Relaxed structures from a DFT study of these cases:
- Sn on Ga's site with added H near the interface of amorphous Al2O3 on amorphous InGa3Zn2O8
- Sn on Ga's site near the interface of amorphous Al2O3 on amorphous InGa3Zn2O8

They can include metastable forms and reference structures, such as a clean host or a free molecule. Learned potentials proposed many of the starting structures, and made any amorphous part.

A periodic cell (Al52Ga29HIn10O158SnZn20, charge +2), relaxed in r2SCAN:
271
Lattice="11 0 0 0 11 0 0 0 25.3497" pbc="T T T"
Ga 8.358 3.861 0.22
O 7.869 9.368 0.243
O 0.281 9.904 0.29
In 2.512 3.904 0.421
Zn 7.542 0.307 0.669
Zn 3.603 0.688 0.659
O 5.665 7.207 0.83
Ga 5.551 5.22 0.921
Ga 9.592 9.079 0.928
Ga 3.397 7.33 0.998
O 5.802 3.167 1.199
O 8.948 5.421 1.161
O 3.696 5.471 1.159
In 10.964 6.175 1.214
O 1.498 7.716 1.197
O 8.973 2.784 1.622
O 2.997 2.299 1.667
Zn 10.918 2.877 1.679
O 3.291 10.135 1.734
O 0.398 1 1.752
Zn 1.455 9.688 1.89
O 6.282 0.312 2.155
O 9.009 10.535 2.158
O 0.786 4.469 2.316
O 9.878 7.774 2.331
Ga 6.04 2.05 2.59
O 6.038 5.457 2.762
Zn 8.325 6.394 2.756
O 3.921 7.842 2.758
Ga 10.342 0.366 3.117
O 7.287 7.974 3.149
Zn 8.627 3.679 3.238
Ga 5.636 7.257 3.166
Ga 2.809 1.983 3.433
Ga 3.868 9.885 3.439
In 7.315 9.992 3.439
O 0.397 9.813 3.608
O 4.649 2.503 3.837
Zn 4.764 4.531 3.805
O 0.993 6.726 3.901
O 7.267 2.386 3.956
Ga 10.73 8.053 3.955
Ga 1.279 4.828 4.055
O 2.86 0.337 4.157
O 10.049 1.766 4.308
O 8.763 5.213 4.289
Zn 2.845 7.133 4.304
O 5.44 9.842 4.395
O 1.75 2.937 4.56
O 3.143 5.186 4.654
O 8.563 10.636 5.019
O 5.189 7.224 5.066
O 2.986 8.903 5.06
Zn 1.61 10.302 5.133
Ga 8.364 1.503 5.209
Ga 5.542 2.451 5.501
O 5.947 4.251 5.546
O 10.085 7.981 5.654
Zn 10.751 2.918 5.798
O 0.567 4.705 5.817
Ga 4.692 8.84 5.886
O 6.736 1.258 6.24
In 7.862 4.962 6.178
Zn 4.856 5.81 6.259
O 8.831 2.876 6.477
In 2.487 3.814 6.46
Zn 10.768 6.301 6.591
O 4.102 2.398 6.696
In 9.173 9.539 6.707
O 0.603 10.234 6.738
O 4.647 10.412 6.978
Ga 6.42 10.822 7.334
O 0.974 2.493 7.442
O 7.138 9.148 7.351
O 9.194 5.755 7.497
O 1.342 7.008 7.549
O 6.333 5.95 7.563
Zn 1.408 0.629 7.741
O 3.72 5.038 7.664
O 4.288 8.034 7.754
Ga 0.868 8.708 7.84
O 8.863 0.247 8.081
Ga 4.445 1.82 8.391
In 8.059 2.205 8.427
Zn 2.97 6.663 8.546
O 10.129 8.857 8.516
Ga 3.812 9.753 8.525
In 6.235 7.71 8.691
O 3.113 0.643 8.794
O 6.106 1.04 8.761
Ga 5.427 4.721 8.796
O 7.111 3.943 9.024
O 2.073 9.362 9.033
Ga 0.366 2.756 9.203
Zn 8.794 5.118 9.25
O 9.651 3.23 9.542
O 4.468 3.205 9.609
O 0.28 0.853 9.665
O 4.882 6.214 9.841
Ga 9.604 10.935 9.794
O 1.616 3.959 9.851
O 5.261 9.634 9.875
O 7.791 7.273 9.972
Ga 9.51 7.906 9.954
Zn 1.971 10.99 10.341
O 10.145 6.249 10.353
Zn 6.334 0.436 10.641
O 8.233 1.031 10.562
H 4.67 9.464 10.65
Ga 3.067 3.237 10.789
O 2.334 6.892 10.84
O 9.776 9.482 11.012
In 0.75 5.369 11.242
O 3.104 9.792 11.404
O 2.411 1.664 11.485
In 9.154 2.623 11.69
Sn 4.226 6.386 11.71
Zn 7.804 6.338 11.763
O 5.272 1.088 12.097
O 10.995 3.532 12.1
O 3.496 4.528 12.072
O 8.183 4.498 12.119
Ga 2.148 8.404 12.057
O 6.003 7.032 12.323
Zn 3.652 0.222 12.634
O 10.251 1.031 12.8
Ga 1.021 1.519 12.784
Ga 9.793 9.145 12.876
O 8.436 7.871 12.957
O 0.568 8.335 13.024
O 3.434 7.564 13.143
O 0.709 5.652 13.324
Ga 6.176 1.909 13.447
O 1.918 0.009 13.501
O 8.018 2.141 13.608
O 5.978 3.725 13.648
Ga 6.702 8.287 13.58
Zn 4.084 4.067 13.842
Al 7.83 4.128 13.821
O 6.521 10.083 13.777
Al 0.18 4.065 13.898
O 1.402 2.759 14.026
Al 0.697 7.067 14.328
O 9.687 10.034 14.47
Ga 9.425 0.95 14.592
O 9.525 4.045 14.582
O 7.482 5.647 14.764
O 4.184 5.715 15.016
Al 3.733 7.541 14.98
O 5.497 1.391 15.135
O 5.758 7.628 15.102
O 3.393 9.358 15.149
Al 2.008 10.487 15.17
O 10.314 7.297 15.345
Al 6.459 10.868 15.334
O 2.07 6.842 15.352
O 3.299 3.436 15.552
Al 5.871 5.795 15.624
Al 8.754 6.513 15.742
Al 1.492 2.512 15.821
O 0.833 4.306 15.804
O 8.052 0.402 15.911
O 10.549 1.927 15.852
Al 2.522 5.145 15.873
Al 9.956 9.012 15.993
O 2.32 0.964 16.057
O 8.264 8.242 16.088
O 0.69 9.667 16.051
Al 4.801 2.71 16.217
Al 9.817 3.576 16.38
O 5.841 4.138 16.478
O 5.762 9.817 16.536
Al 6.615 8.23 16.76
Al 4.096 9.409 16.8
O 9.014 5.194 16.923
O 8.13 2.883 16.953
O 4.06 7.669 16.996
O 6.718 6.388 17.174
Al 7.354 4.431 17.379
Al 8.018 1.226 17.49
O 2.631 5.304 17.614
O 4.362 1.959 17.699
O 2.929 10.224 17.699
O 1.605 2.597 17.766
Al 1.181 9.645 17.79
Al 2.733 1.05 17.946
O 10.242 9.142 18.095
O 10.383 3.49 18.185
Al 2.903 6.982 18.155
O 1.455 7.976 18.241
O 6.593 0.633 18.339
Al 1.277 4.347 18.39
O 9.428 0.84 18.484
O 6.914 8.55 18.482
O 0.958 0.245 18.585
Al 10.983 1.831 18.553
O 0.201 5.741 18.598
Al 7.323 6.847 18.947
Al 9.54 5.072 18.961
Al 10.821 7.448 18.967
O 7.584 4.797 19.093
O 9.07 6.881 19.074
Al 5.198 1.574 19.244
Al 6.451 10.082 19.403
Al 9.529 10.272 19.351
O 4.791 9.371 19.64
O 3.448 0.962 19.704
O 3.534 6.809 19.77
O 6.033 2.928 20.145
O 1.984 4.253 20.087
O 6.034 6.455 20.102
O 8.039 10.099 20.233
O 0.551 1.927 20.255
Al 1.072 0.173 20.481
Al 6.218 4.715 20.542
O 5.783 0.474 20.635
Al 4.981 7.849 20.632
O 2.178 9.748 20.596
O 9.863 4.714 20.68
O 0.254 7.51 20.686
Al 3.852 10.483 20.685
Al 3.026 5.516 20.839
O 10.524 10.345 20.772
Al 1.399 3.038 21.264
O 4.456 4.637 21.423
Al 6.652 1.825 21.492
Al 0.12 5.837 21.548
Al 1.802 8.16 21.538
O 6.32 8.608 21.614
O 1.875 6.266 21.935
O 3.675 8.187 21.891
Al 7.693 9.58 21.898
O 8.333 2.355 21.965
O 7.265 4.894 22.039
Al 8.948 4.217 22.146
O 1.093 0.424 22.275
O 2.776 2.459 22.27
O 0.499 3.996 22.397
O 3.998 10.921 22.493
Al 10.709 10.19 22.591
Al 4.213 3.409 22.679
O 9.182 9.064 22.722
O 9.858 6.032 22.785
O 7.192 0.111 22.856
O 5.704 2.471 22.852
Al 2.57 0.828 23.046
O 0.899 8.844 23.042
Al 8.539 1.376 23.457
Al 6.656 5.777 23.455
O 5.083 6.405 23.54
Al 4.286 7.924 23.494
Al 5.464 10.798 23.526
Al 9.32 7.481 23.55
O 10.032 0.484 23.882
O 9.322 3.752 23.94
Al 0.085 3.978 24.069
O 7.655 7.119 24.057
O 5.459 9.144 24.169
O 4.11 3.5 24.442
O 2.955 8.035 24.65
O 2.156 0.558 24.7
Al 5.762 2.595 24.762
O 6.701 4.575 24.826
Al 1.124 8.401 24.78
O 5.187 0.863 24.903
O 7.593 1.926 24.866
O 0.978 5.178 24.989
O 10.337 7.708 24.994
O 0.56 2.61 25.088
Al 6.652 8.194 25.086
Al 0.451 0.761 25.224

A periodic cell (Al52Ga29HIn10O158SnZn20, charge +2), relaxed in r2SCAN:
271
Lattice="11 0 0 0 11 0 0 0 25.3497" pbc="T T T"
Ga 8.359 3.861 0.227
O 7.875 9.374 0.238
O 0.273 9.907 0.289
In 2.51 3.908 0.423
Zn 7.554 0.312 0.689
Zn 3.595 0.705 0.664
Ga 5.559 5.213 0.924
O 5.729 7.197 0.863
Ga 9.589 9.08 0.936
Ga 3.35 7.323 0.999
O 3.703 5.48 1.14
O 5.796 3.163 1.199
O 8.938 5.424 1.168
In 10.95 6.175 1.214
O 1.476 7.723 1.197
O 8.97 2.786 1.629
O 2.987 2.31 1.677
Zn 10.919 2.879 1.686
O 3.276 10.157 1.74
O 0.387 0.998 1.753
Zn 1.442 9.715 1.894
O 6.285 0.321 2.167
O 9.003 10.54 2.161
O 0.778 4.478 2.318
O 9.877 7.778 2.338
Ga 6.037 2.058 2.6
O 3.921 7.851 2.72
O 6.048 5.447 2.764
Zn 8.327 6.391 2.78
Ga 10.328 0.378 3.128
Ga 5.645 7.267 3.09
O 7.298 7.978 3.178
Zn 8.636 3.673 3.255
Ga 2.808 2.002 3.447
Ga 3.862 9.907 3.44
In 7.316 9.998 3.458
O 0.387 9.828 3.616
O 4.648 2.525 3.847
Zn 4.782 4.556 3.837
O 1.004 6.742 3.9
O 7.259 2.396 3.972
Ga 10.735 8.062 3.96
Ga 1.272 4.845 4.056
O 2.854 0.356 4.168
O 10.039 1.798 4.301
O 8.773 5.209 4.307
Zn 2.876 7.128 4.28
O 5.436 9.857 4.395
O 1.73 2.945 4.566
O 3.135 5.18 4.641
O 5.149 7.226 5.011
O 2.979 8.911 5.017
O 8.59 10.649 5.018
Zn 1.609 10.296 5.135
Ga 8.367 1.512 5.223
Ga 5.556 2.466 5.506
O 5.963 4.267 5.582
O 10.095 8 5.663
Zn 10.742 2.954 5.804
O 0.578 4.736 5.828
Ga 4.673 8.838 5.869
O 6.737 1.257 6.242
In 7.879 4.974 6.208
Zn 4.907 5.862 6.271
In 2.503 3.832 6.441
O 8.833 2.878 6.494
Zn 10.792 6.337 6.609
O 4.103 2.402 6.692
In 9.169 9.544 6.723
O 0.671 10.238 6.784
O 4.61 10.421 6.954
O 7.137 9.165 7.34
Ga 6.378 10.817 7.32
O 0.973 2.521 7.444
O 9.226 5.757 7.513
O 3.748 5.043 7.639
O 6.35 6.028 7.595
O 1.337 7.042 7.613
Zn 1.477 0.686 7.681
O 4.264 8.035 7.7
Ga 0.902 8.748 7.927
O 8.906 0.256 8.081
Ga 4.463 1.846 8.393
In 8.038 2.178 8.445
Zn 3 6.659 8.506
O 10.139 8.872 8.54
Ga 3.861 9.746 8.544
O 3.123 0.67 8.79
O 6.101 1.034 8.757
Ga 5.439 4.757 8.775
In 6.2 7.799 8.763
O 7.109 3.953 8.974
O 2.117 9.37 9.145
Ga 0.347 2.75 9.202
Zn 8.787 5.114 9.251
O 4.474 3.235 9.604
O 9.631 3.219 9.558
O 0.271 0.872 9.705
O 4.84 6.23 9.828
Ga 9.603 10.928 9.805
O 1.605 3.947 9.864
O 5.227 9.57 9.866
O 7.793 7.273 9.985
Ga 9.511 7.9 9.963
Zn 1.984 0.046 10.309
O 10.134 6.239 10.378
Zn 6.265 0.221 10.6
O 8.193 0.978 10.568
Ga 3.074 3.24 10.779
O 2.324 6.889 10.89
H 3.991 9.538 10.936
O 9.797 9.47 11.028
In 0.737 5.344 11.248
O 2.431 1.655 11.49
O 3.175 9.797 11.487
In 9.137 2.578 11.683
Sn 4.246 6.367 11.714
Zn 7.841 6.316 11.762
O 5.29 1.063 12.079
O 10.997 3.482 12.111
O 3.495 4.518 12.079
O 8.201 4.471 12.122
Ga 2.15 8.348 12.099
O 6.029 6.965 12.347
Zn 3.665 0.333 12.717
O 10.245 0.989 12.802
Ga 0.997 1.529 12.761
Ga 9.789 9.148 12.885
O 8.452 7.853 12.967
O 3.481 7.569 13.147
O 0.585 8.342 13.061
O 0.679 5.64 13.324
Ga 6.198 1.887 13.42
O 1.923 10.994 13.473
O 8.032 2.122 13.616
O 5.991 3.703 13.641
Ga 6.711 8.257 13.577
Zn 4.104 4.052 13.841
Al 7.84 4.112 13.823
O 6.535 10.054 13.774
Al 0.181 4.044 13.91
O 1.406 2.735 14.027
Al 0.687 7.046 14.346
O 9.688 10.018 14.487
Ga 9.426 0.933 14.6
O 9.528 4.026 14.595
O 7.489 5.629 14.769
O 4.193 5.698 15.018
Al 3.746 7.527 14.989
O 5.495 1.37 15.11
O 5.763 7.611 15.106
O 3.39 9.347 15.146
Al 2.001 10.47 15.155
O 2.081 6.82 15.336
Al 6.462 10.848 15.324
O 10.316 7.278 15.371
O 3.308 3.416 15.546
Al 5.879 5.777 15.625
Al 1.497 2.494 15.821
O 0.846 4.292 15.797
Al 8.752 6.498 15.757
O 8.048 0.389 15.913
O 10.552 1.911 15.857
Al 2.534 5.125 15.87
O 2.321 0.943 16.045
Al 9.956 8.996 16.011
O 0.694 9.651 16.049
O 8.263 8.226 16.095
Al 4.81 2.686 16.206
Al 9.81 3.555 16.387
O 5.846 4.118 16.475
O 5.762 9.805 16.533
Al 6.613 8.218 16.762
Al 4.096 9.402 16.797
O 9.013 5.175 16.933
O 8.13 2.865 16.964
O 4.058 7.66 16.992
O 6.718 6.371 17.177
Al 7.352 4.414 17.388
Al 8.016 1.207 17.494
O 2.634 5.292 17.611
O 4.369 1.937 17.689
O 2.933 10.212 17.703
O 1.611 2.582 17.76
Al 1.186 9.634 17.787
Al 2.737 1.036 17.944
O 10.241 9.13 18.089
O 10.389 3.475 18.186
Al 2.904 6.97 18.155
O 1.454 7.964 18.237
O 6.593 0.617 18.344
Al 1.28 4.334 18.389
O 9.43 0.826 18.484
O 6.911 8.536 18.484
O 0.961 0.232 18.582
Al 10.985 1.815 18.552
O 0.203 5.727 18.597
Al 9.541 5.06 18.962
Al 7.323 6.834 18.951
Al 10.823 7.434 18.966
O 7.582 4.785 19.099
O 9.071 6.869 19.072
Al 5.198 1.562 19.242
Al 6.45 10.067 19.408
Al 9.53 10.259 19.352
O 4.789 9.359 19.643
O 3.449 0.954 19.701
O 3.533 6.799 19.769
O 6.028 2.916 20.148
O 1.987 4.241 20.086
O 6.032 6.444 20.105
O 8.039 10.089 20.235
O 0.555 1.916 20.251
Al 1.077 0.163 20.48
Al 6.216 4.704 20.547
O 5.777 0.462 20.638
Al 4.979 7.839 20.635
O 2.183 9.739 20.599
O 9.862 4.704 20.681
O 0.256 7.501 20.684
Al 3.858 10.478 20.689
Al 3.025 5.508 20.84
O 10.528 10.334 20.768
Al 1.399 3.028 21.265
O 4.455 4.633 21.43
Al 6.647 1.813 21.497
Al 0.12 5.828 21.548
Al 1.803 8.152 21.541
O 6.319 8.601 21.613
O 1.873 6.257 21.936
O 3.676 8.17 21.897
Al 7.69 9.574 21.901
O 8.329 2.348 21.968
O 7.262 4.889 22.042
Al 8.944 4.209 22.148
O 1.095 0.417 22.273
O 2.777 2.449 22.269
O 0.5 3.988 22.398
O 3.997 10.911 22.5
Al 10.708 10.188 22.59
Al 4.211 3.401 22.683
O 9.182 9.063 22.719
O 9.86 6.028 22.784
O 7.186 0.106 22.855
O 5.702 2.465 22.855
Al 2.57 0.821 23.049
O 0.896 8.839 23.04
Al 8.535 1.371 23.46
Al 6.656 5.771 23.461
Al 9.322 7.479 23.546
Al 4.285 7.918 23.504
Al 5.461 10.79 23.538
O 5.084 6.401 23.568
O 10.032 0.484 23.878
O 9.32 3.751 23.942
O 7.658 7.117 24.048
Al 0.084 3.978 24.07
O 5.46 9.134 24.179
O 4.106 3.493 24.444
O 2.15 0.56 24.702
O 2.946 8.036 24.652
Al 5.761 2.589 24.766
O 6.703 4.566 24.826
Al 1.111 8.406 24.781
O 5.18 0.861 24.907
O 7.591 1.92 24.87
O 0.975 5.181 24.99
O 10.331 7.708 24.994
O 0.555 2.612 25.092
Al 6.667 8.19 25.09
Al 0.444 0.764 25.226

A periodic cell (Al52Ga29HIn10O158SnZn20, charge +2), relaxed in r2SCAN:
271
Lattice="11 0 0 0 11 0 0 0 25.3497" pbc="T T T"
Ga 8.346 3.871 0.23
O 7.857 9.37 0.23
O 0.261 9.902 0.282
In 2.499 3.908 0.427
Zn 7.55 0.315 0.694
Zn 3.586 0.696 0.667
O 5.662 7.2 0.821
Ga 5.54 5.223 0.936
Ga 9.573 9.08 0.929
Ga 3.37 7.33 1
O 5.781 3.176 1.204
O 8.927 5.431 1.173
O 3.683 5.475 1.157
In 10.947 6.176 1.22
O 1.477 7.722 1.198
O 8.962 2.793 1.624
O 2.977 2.303 1.673
Zn 10.911 2.867 1.692
O 3.266 10.138 1.73
O 0.365 0.985 1.762
Zn 1.425 9.719 1.89
O 8.981 10.542 2.14
O 6.271 0.331 2.168
O 0.765 4.47 2.321
O 9.861 7.778 2.333
Ga 6.032 2.07 2.602
O 3.906 7.845 2.745
O 6.023 5.469 2.778
Zn 8.306 6.398 2.776
Ga 10.289 0.372 3.142
Ga 5.619 7.272 3.173
O 7.272 7.984 3.155
Zn 8.655 3.682 3.257
Ga 2.802 1.994 3.442
Ga 3.84 9.886 3.435
In 7.29 10.003 3.457
O 0.369 9.825 3.606
Zn 4.764 4.543 3.838
O 4.638 2.519 3.852
O 0.979 6.725 3.907
O 7.256 2.426 3.959
Ga 10.723 8.06 3.951
Ga 1.258 4.829 4.061
O 2.842 0.345 4.156
O 10.019 1.839 4.279
O 8.763 5.225 4.315
Zn 2.843 7.127 4.297
O 5.41 9.837 4.39
O 1.729 2.937 4.565
O 3.121 5.179 4.656
O 8.646 10.677 4.938
O 2.944 8.909 5.035
O 5.132 7.236 5.054
Zn 1.584 10.314 5.126
Ga 8.341 1.526 5.207
Ga 5.534 2.444 5.518
O 5.951 4.249 5.589
O 10.081 7.999 5.653
Zn 10.746 2.906 5.81
O 0.549 4.705 5.83
Ga 4.637 8.865 5.898
O 6.711 1.195 6.184
In 7.869 4.964 6.206
Zn 4.898 5.837 6.273
In 2.486 3.817 6.449
O 8.807 2.877 6.503
Zn 10.74 6.312 6.563
O 4.085 2.402 6.704
In 9.174 9.588 6.673
O 0.573 10.27 6.734
O 4.571 10.431 6.987
O 7.141 9.167 7.194
O 0.98 2.469 7.436
Ga 6.343 10.807 7.362
O 9.19 5.787 7.542
O 3.736 5.041 7.647
O 6.351 6.005 7.598
O 1.279 7.015 7.572
Zn 1.521 0.612 7.713
O 4.268 8.032 7.708
Ga 0.852 8.735 7.823
O 8.871 0.248 8.08
Ga 4.448 1.867 8.413
Zn 2.973 6.691 8.39
In 8.029 2.186 8.453
O 10.102 8.846 8.51
Ga 3.888 9.747 8.642
O 6.116 1.113 8.729
In 6.257 7.824 8.654
Ga 5.43 4.77 8.812
O 3.134 0.695 8.857
O 7.099 3.959 9.022
O 2.081 9.42 8.956
Ga 0.352 2.733 9.183
Zn 8.758 5.067 9.241
O 9.639 3.224 9.553
O 4.46 3.265 9.622
O 5.482 9.621 9.644
O 0.255 0.87 9.7
O 1.583 3.959 9.849
O 4.862 6.26 9.845
Ga 9.594 10.94 9.789
Ga 9.433 7.942 9.938
O 7.701 7.368 10.119
Zn 1.917 10.999 10.322
O 10.01 6.271 10.522
Zn 6.277 0.2 10.563
O 8.203 0.99 10.566
Ga 3.05 3.249 10.782
O 2.221 6.912 10.883
O 9.796 9.488 11.02
In 0.729 5.344 11.247
H 6.51 7.409 11.37
O 3.004 9.799 11.351
O 2.418 1.686 11.504
Sn 4.115 6.433 11.642
In 9.157 2.542 11.699
Zn 8.461 6.252 11.925
O 5.3 1.009 12.05
O 10.97 3.515 12.112
O 3.463 4.563 12.071
Ga 2.103 8.444 12.083
O 8.191 4.422 12.153
O 5.971 7.27 12.194
Zn 3.657 0.183 12.546
O 10.268 0.979 12.822
Ga 1.039 1.495 12.794
Ga 9.842 9.219 12.883
O 8.504 7.871 12.992
O 3.443 7.576 13.127
O 0.556 8.348 13.086
O 0.587 5.662 13.329
Ga 6.175 1.827 13.408
O 1.942 10.994 13.502
O 8.017 2.086 13.628
O 5.976 3.656 13.637
Ga 6.79 8.329 13.633
Zn 4.101 4.056 13.817
Al 7.811 4.054 13.85
O 6.614 10.112 13.807
Al 0.152 4.045 13.911
O 1.377 2.745 14.036
Al 0.666 7.056 14.362
O 9.677 10.029 14.505
Ga 9.424 0.938 14.626
O 9.505 3.991 14.61
O 7.487 5.627 14.742
O 4.2 5.705 14.995
Al 3.736 7.527 14.964
O 5.506 1.372 15.132
O 5.771 7.612 15.053
O 3.393 9.335 15.15
Al 2.019 10.478 15.169
O 2.079 6.81 15.323
O 10.308 7.277 15.412
Al 6.481 10.874 15.37
O 3.305 3.425 15.533
Al 5.879 5.779 15.613
Al 1.487 2.5 15.827
O 0.834 4.298 15.804
Al 8.734 6.499 15.776
O 10.552 1.907 15.885
Al 2.529 5.122 15.864
O 8.069 0.386 15.96
Al 9.954 9.005 16.026
O 2.323 0.956 16.059
O 8.242 8.239 16.07
O 0.697 9.656 16.05
Al 4.805 2.692 16.2
Al 9.804 3.549 16.401
O 5.846 4.125 16.465
O 5.759 9.795 16.53
Al 6.606 8.219 16.771
Al 4.095 9.392 16.799
O 8.998 5.167 16.933
O 8.12 2.862 16.983
O 4.075 7.647 16.984
O 6.723 6.381 17.156
Al 7.343 4.407 17.395
Al 8.015 1.21 17.53
O 2.636 5.293 17.605
O 4.368 1.954 17.692
O 2.933 10.214 17.695
O 1.608 2.591 17.767
Al 1.188 9.639 17.787
Al 2.738 1.044 17.945
Al 2.907 6.969 18.148
O 10.233 9.134 18.083
O 10.382 3.478 18.194
O 1.457 7.966 18.228
O 6.582 0.607 18.35
Al 1.279 4.339 18.387
O 9.43 0.834 18.51
O 6.908 8.531 18.49
O 0.959 0.234 18.584
Al 10.986 1.819 18.556
O 0.199 5.73 18.585
Al 9.539 5.062 18.962
Al 7.32 6.831 18.96
Al 10.824 7.435 18.959
O 7.571 4.798 19.099
O 9.069 6.871 19.061
Al 5.194 1.561 19.244
Al 6.441 10.058 19.428
Al 9.53 10.26 19.358
O 4.773 9.359 19.631
O 3.447 0.955 19.698
O 3.526 6.799 19.767
O 6.032 2.913 20.146
O 1.973 4.249 20.088
O 6.021 6.444 20.103
O 8.039 10.097 20.237
O 0.552 1.917 20.256
Al 1.07 0.165 20.485
O 5.769 0.46 20.642
Al 6.202 4.702 20.552
Al 4.968 7.841 20.629
O 2.174 9.742 20.594
O 9.856 4.71 20.68
O 0.253 7.5 20.677
Al 3.849 10.477 20.689
Al 3.016 5.511 20.841
O 10.526 10.328 20.773
Al 1.388 3.034 21.269
O 4.444 4.623 21.418
Al 6.643 1.811 21.503
Al 1.794 8.157 21.541
Al 0.113 5.832 21.552
O 6.316 8.62 21.58
O 1.867 6.262 21.938
O 3.667 8.184 21.888
Al 7.686 9.584 21.904
O 8.323 2.353 21.97
O 7.254 4.889 22.041
Al 8.938 4.215 22.15
O 1.085 0.417 22.277
O 2.764 2.453 22.272
O 0.486 3.992 22.402
O 3.985 10.918 22.498
Al 10.701 10.188 22.597
Al 4.201 3.403 22.684
O 9.173 9.064 22.724
O 9.844 6.033 22.779
O 7.178 0.115 22.854
O 5.692 2.468 22.855
O 0.888 8.837 23.041
Al 2.558 0.824 23.055
Al 8.527 1.38 23.466
Al 6.643 5.771 23.459
O 5.069 6.399 23.517
Al 4.271 7.917 23.496
Al 5.449 10.799 23.535
Al 9.307 7.479 23.551
O 10.021 0.486 23.881
O 9.309 3.755 23.945
O 7.641 7.119 24.047
Al 0.073 3.972 24.077
O 5.45 9.137 24.157
O 4.095 3.498 24.443
O 2.939 8.03 24.648
O 2.138 0.558 24.706
Al 5.749 2.596 24.771
O 6.688 4.575 24.83
Al 1.107 8.399 24.784
O 5.166 0.866 24.906
O 7.577 1.925 24.873
O 0.962 5.177 24.993
O 10.322 7.704 24.994
O 0.545 2.607 25.096
Al 6.644 8.193 25.084
Al 0.432 0.76 25.233
